Relaxed surfaces of SiC (P-3m1)

Miller indices refer to the conventional cell with roughly a = 3.1 Å, c = 30.3 Å. A slab's termination, or an adsorbate's site, needn't be the most stable one. Unless it was free, the lattice is the bulk crystal's, which may come from another functional.

A (0001) slab (12 C and 12 Si atoms), relaxed in r2SCAN+rVV10:
24
Lattice="3.0794 0 0 -1.5397 2.6668 0 0 0 41.7778" pbc="T T F"
Si 0 0 6.943
C 0 1.778 7.472
Si 0 1.778 9.384
C 1.54 0.889 10.002
Si 1.54 0.889 11.895
C 0 0 12.52
Si 0 0 14.407
C 0 1.778 15.034
Si 0 1.778 16.92
C 1.54 0.889 17.547
Si 1.54 0.889 19.43
C 0 0 20.076
C 0 0 21.702
Si 0 1.778 22.348
C 0 1.778 24.231
Si 1.54 0.889 24.858
C 1.54 0.889 26.744
Si 0 0 27.371
C 0 0 29.258
Si 0 1.778 29.883
C 0 1.778 31.776
Si 1.54 0.889 32.394
C 1.54 0.889 34.306
Si 0 0 34.835

A (0001) slab (24 C and 24 Si atoms), relaxed in r2SCAN+rVV10 with the first 26 atoms held:
48
Lattice="3.0794 0 0 -1.5397 2.6668 0 0 0 72.2145" pbc="T T F"
C 0 0 20.076
C 0 0 21.702
Si 0 1.778 22.347
C 0 1.778 24.23
Si 1.54 0.889 24.857
C 1.54 0.889 26.741
Si 0 0 27.369
C 0 0 29.254
Si 0 1.778 29.882
C 0 1.778 31.767
Si 1.54 0.889 32.394
C 1.54 0.889 34.279
Si 0 0 34.918
Si 0 0 37.297
C 0 1.778 37.936
Si 0 1.778 39.82
C 1.54 0.889 40.447
Si 1.54 0.889 42.332
C 0 0 42.96
Si 0 0 44.845
C 0 1.778 45.473
Si 0 1.778 47.358
C 1.54 0.889 47.985
Si 1.54 0.889 49.868
C 0 0 50.513
C 0 0 52.138
Si 0 0 6.946
C 0 1.778 7.474
Si 0 1.778 9.387
C 1.54 0.889 10.004
Si 1.54 0.889 11.898
C 0 0 12.522
Si 0 0 14.409
C 0 1.778 15.036
Si 0 1.778 16.921
C 1.54 0.889 17.547
Si 1.54 0.889 19.431
Si 0 1.778 52.784
C 0 1.778 54.667
Si 1.54 0.889 55.293
C 1.54 0.889 57.179
Si 0 0 57.806
C 0 0 59.693
Si 0 1.778 60.317
C 0 1.778 62.21
Si 1.54 0.889 62.828
C 1.54 0.889 64.741
Si 0 0 65.269
